Relaxed surfaces of Sc5Sb4Te (Immm)

Miller indices refer to the conventional cell with roughly a = 4.2 Å, b = 5.9 Å, c = 20.8 Å. A slab's termination, or an adsorbate's site, needn't be the most stable one. Unless it was free, the lattice is the bulk crystal's, which may come from another functional.

A (010) slab (12 Sb, 15 Sc and 3 Te atoms), relaxed in RPBE:
30
Lattice="4.2074 0 0 0 21.0482 0 0 0 20.8421" pbc="T T F"
Sb 2.104 2.089 7.331
Sb 2.104 6.292 7.294
Te 2.104 10.524 7.291
Sb 2.104 14.756 7.294
Sb 2.104 18.959 7.331
Sc 0 0 7.565
Sc 0 4.176 7.584
Sc 0 8.297 7.608
Sc 0 12.752 7.608
Sc 0 16.873 7.584
Te 0 0 10.421
Sc 2.104 2.188 10.421
Sb 0 4.231 10.421
Sc 2.104 6.323 10.421
Sb 0 8.435 10.421
Sc 2.104 10.524 10.421
Sb 0 12.613 10.421
Sc 2.104 14.725 10.421
Sb 0 16.817 10.421
Sc 2.104 18.86 10.421
Sc 0 8.297 13.234
Sc 0 12.752 13.234
Sc 0 0 13.277
Sc 0 4.176 13.258
Sc 0 16.873 13.258
Sb 2.104 2.089 13.511
Sb 2.104 6.292 13.548
Sb 2.104 14.756 13.548
Sb 2.104 18.959 13.511
Te 2.104 10.524 13.551

A (010) slab with O added as an adsorbate (1 O, 24 Sb, 30 Sc and 6 Te atoms), relaxed in RPBE with the first 40 atoms held:
61
Lattice="8.4148 0 0 0 21.0482 0 0 0 20.8421" pbc="T T F"
Sb 2.104 6.292 6.044
Sb 6.311 6.292 6.044
Te 2.104 10.524 6.041
Te 6.311 10.524 6.041
Sb 2.104 14.756 6.044
Sb 6.311 14.756 6.044
Sb 2.104 2.089 6.081
Sb 6.311 2.089 6.081
Sb 2.104 18.959 6.081
Sb 6.311 18.959 6.081
Sc 0 0 6.315
Sc 4.207 0 6.315
Sc 0 4.176 6.334
Sc 4.207 4.176 6.334
Sc 0 16.873 6.334
Sc 4.207 16.873 6.334
Sc 0 8.297 6.358
Sc 4.207 8.297 6.358
Sc 0 12.752 6.358
Sc 4.207 12.752 6.358
Te 0 0 9.171
Te 4.207 0 9.171
Sc 2.104 2.188 9.171
Sc 6.311 2.188 9.171
Sb 0 4.231 9.171
Sb 4.207 4.231 9.171
Sc 2.104 6.323 9.171
Sc 6.311 6.323 9.171
Sb 0 8.435 9.171
Sb 4.207 8.435 9.171
Sc 2.104 10.524 9.171
Sc 6.311 10.524 9.171
Sb 0 12.613 9.171
Sb 4.207 12.613 9.171
Sc 2.104 14.725 9.171
Sc 6.311 14.725 9.171
Sb 0 16.817 9.171
Sb 4.207 16.817 9.171
Sc 2.104 18.86 9.171
Sc 6.311 18.86 9.171
Sc 0.023 3.802 11.985
Sc 4.096 7.888 12.044
Sc 0.013 8.782 11.955
Sc 4.212 12.84 11.977
Sc 8.398 12.761 11.986
Sc 0.001 16.864 12.005
Sc 4.192 16.87 12.004
Sc 4.212 20.941 12.023
Sc 8.38 21.034 12.028
Sc 4.094 4.382 12.061
Sb 1.604 6.312 12.222
Sb 2.186 1.996 12.291
Sb 6.18 2.07 12.265
Sb 6.959 6.296 12.339
Te 2.203 10.601 12.331
Te 6.196 10.571 12.314
Sb 2.083 14.77 12.303
Sb 6.32 14.782 12.307
Sb 2.075 18.943 12.263
Sb 6.32 18.928 12.27
O 4.587 6.178 12.818

A (010) slab with O added as an adsorbate (1 O, 24 Sb, 30 Sc and 6 Te atoms), relaxed in RPBE with the first 40 atoms held:
61
Lattice="8.4148 0 0 0 21.0482 0 0 0 20.8421" pbc="T T F"
Sb 2.104 6.292 6.044
Sb 6.311 6.292 6.044
Te 2.104 10.524 6.041
Te 6.311 10.524 6.041
Sb 2.104 14.756 6.044
Sb 6.311 14.756 6.044
Sb 2.104 2.089 6.081
Sb 6.311 2.089 6.081
Sb 2.104 18.959 6.081
Sb 6.311 18.959 6.081
Sc 0 0 6.315
Sc 4.207 0 6.315
Sc 0 4.176 6.334
Sc 4.207 4.176 6.334
Sc 0 16.873 6.334
Sc 4.207 16.873 6.334
Sc 0 8.297 6.358
Sc 4.207 8.297 6.358
Sc 0 12.752 6.358
Sc 4.207 12.752 6.358
Te 0 0 9.171
Te 4.207 0 9.171
Sc 2.104 2.188 9.171
Sc 6.311 2.188 9.171
Sb 0 4.231 9.171
Sb 4.207 4.231 9.171
Sc 2.104 6.323 9.171
Sc 6.311 6.323 9.171
Sb 0 8.435 9.171
Sb 4.207 8.435 9.171
Sc 2.104 10.524 9.171
Sc 6.311 10.524 9.171
Sb 0 12.613 9.171
Sb 4.207 12.613 9.171
Sc 2.104 14.725 9.171
Sc 6.311 14.725 9.171
Sb 0 16.817 9.171
Sb 4.207 16.817 9.171
Sc 2.104 18.86 9.171
Sc 6.311 18.86 9.171
Sc 4.207 3.804 11.988
Sc 0 7.846 12.044
Sc 4.207 8.807 11.959
Sc 0 12.846 11.977
Sc 4.207 12.764 11.986
Sc 0 16.866 12.004
Sc 4.207 16.863 12.005
Sc 0 20.932 12.023
Sc 4.207 21.021 12.027
Sc 0 4.305 12.059
Sb 2.008 2.015 12.281
Sb 6.407 2.015 12.281
Sb 2.709 6.315 12.288
Sb 5.705 6.315 12.288
Te 1.994 10.597 12.317
Te 6.421 10.597 12.317
Sb 2.119 14.778 12.305
Sb 6.295 14.778 12.305
Sb 2.121 18.93 12.267
Sb 6.294 18.93 12.267
O 0 6.117 12.859

A (010) slab with O added as an adsorbate (1 O, 24 Sb, 30 Sc and 6 Te atoms), relaxed in RPBE with the first 40 atoms held:
61
Lattice="8.4148 0 0 0 21.0482 0 0 0 20.8421" pbc="T T F"
Sb 2.104 6.292 6.044
Sb 6.311 6.292 6.044
Te 2.104 10.524 6.041
Te 6.311 10.524 6.041
Sb 2.104 14.756 6.044
Sb 6.311 14.756 6.044
Sb 2.104 2.089 6.081
Sb 6.311 2.089 6.081
Sb 2.104 18.959 6.081
Sb 6.311 18.959 6.081
Sc 0 0 6.315
Sc 4.207 0 6.315
Sc 0 4.176 6.334
Sc 4.207 4.176 6.334
Sc 0 16.873 6.334
Sc 4.207 16.873 6.334
Sc 0 8.297 6.358
Sc 4.207 8.297 6.358
Sc 0 12.752 6.358
Sc 4.207 12.752 6.358
Te 0 0 9.171
Te 4.207 0 9.171
Sc 2.104 2.188 9.171
Sc 6.311 2.188 9.171
Sb 0 4.231 9.171
Sb 4.207 4.231 9.171
Sc 2.104 6.323 9.171
Sc 6.311 6.323 9.171
Sb 0 8.435 9.171
Sb 4.207 8.435 9.171
Sc 2.104 10.524 9.171
Sc 6.311 10.524 9.171
Sb 0 12.613 9.171
Sb 4.207 12.613 9.171
Sc 2.104 14.725 9.171
Sc 6.311 14.725 9.171
Sb 0 16.817 9.171
Sb 4.207 16.817 9.171
Sc 2.104 18.86 9.171
Sc 6.311 18.86 9.171
Sc 0 4.154 12.026
Sc 4.207 4.19 12.026
Sc 0 8.231 12.018
Sc 4.207 12.742 12
Sc 0 12.773 11.998
Sc 0 16.866 12.011
Sc 4.207 16.883 12.011
Sc 0 21.043 12.032
Sc 4.207 21.036 12.031
Sb 2.112 2.064 12.24
Sb 6.302 2.064 12.24
Sb 2.066 6.229 12.217
Sb 6.348 6.229 12.217
Te 2.034 10.6 12.211
Te 6.381 10.6 12.211
Sb 2.116 14.773 12.282
Sb 6.298 14.773 12.282
Sb 2.099 18.954 12.253
Sb 6.315 18.954 12.253
Sc 4.207 8.394 12.89
O 4.207 8.537 14.588

A (010) slab (24 Sb, 30 Sc and 6 Te atoms), relaxed in RPBE with the first 40 atoms held:
60
Lattice="8.4148 0 0 0 21.0482 0 0 0 20.8421" pbc="T T F"
Sb 2.104 6.292 6.044
Sb 6.311 6.292 6.044
Te 2.104 10.524 6.041
Te 6.311 10.524 6.041
Sb 2.104 14.756 6.044
Sb 6.311 14.756 6.044
Sb 2.104 2.089 6.081
Sb 6.311 2.089 6.081
Sb 2.104 18.959 6.081
Sb 6.311 18.959 6.081
Sc 0 0 6.315
Sc 4.207 0 6.315
Sc 0 4.176 6.334
Sc 4.207 4.176 6.334
Sc 0 16.873 6.334
Sc 4.207 16.873 6.334
Sc 0 8.297 6.358
Sc 4.207 8.297 6.358
Sc 0 12.752 6.358
Sc 4.207 12.752 6.358
Te 0 0 9.171
Te 4.207 0 9.171
Sc 2.104 2.188 9.171
Sc 6.311 2.188 9.171
Sb 0 4.231 9.171
Sb 4.207 4.231 9.171
Sc 2.104 6.323 9.171
Sc 6.311 6.323 9.171
Sb 0 8.435 9.171
Sb 4.207 8.435 9.171
Sc 2.104 10.524 9.171
Sc 6.311 10.524 9.171
Sb 0 12.613 9.171
Sb 4.207 12.613 9.171
Sc 2.104 14.725 9.171
Sc 6.311 14.725 9.171
Sb 0 16.817 9.171
Sb 4.207 16.817 9.171
Sc 2.104 18.86 9.171
Sc 6.311 18.86 9.171
Sc 4.206 0.001 12.026
Sc 8.414 0 12.026
Sc 4.205 4.171 12.007
Sc 8.412 4.172 12.007
Sc 4.205 8.29 11.982
Sc 8.412 8.289 11.983
Sc 0 12.76 11.982
Sc 4.207 12.759 11.983
Sc 0 16.878 12.007
Sc 4.207 16.877 12.007
Sb 2.102 2.089 12.26
Sb 6.31 2.088 12.261
Sb 2.102 6.289 12.297
Sb 6.308 6.289 12.298
Te 2.102 10.524 12.296
Te 6.311 10.525 12.296
Sb 2.103 14.759 12.297
Sb 6.311 14.759 12.297
Sb 2.103 18.96 12.261
Sb 6.31 18.96 12.261
